Relaxed crystal structures

In4SbAs3 (I-42m), relaxed in r2SCAN+rVV10:
{"group": "I-42m", "cell": {"a": 6.196, "c": 12.372}, "sites": [["Sb", "2a", 0, 0, 0], ["As", "2b", 0, 0, 0.5], ["As", "4d", 0, 0.5, 0.25], ["In", "8i", 0.2612, 0.2612, 0.1292]]}
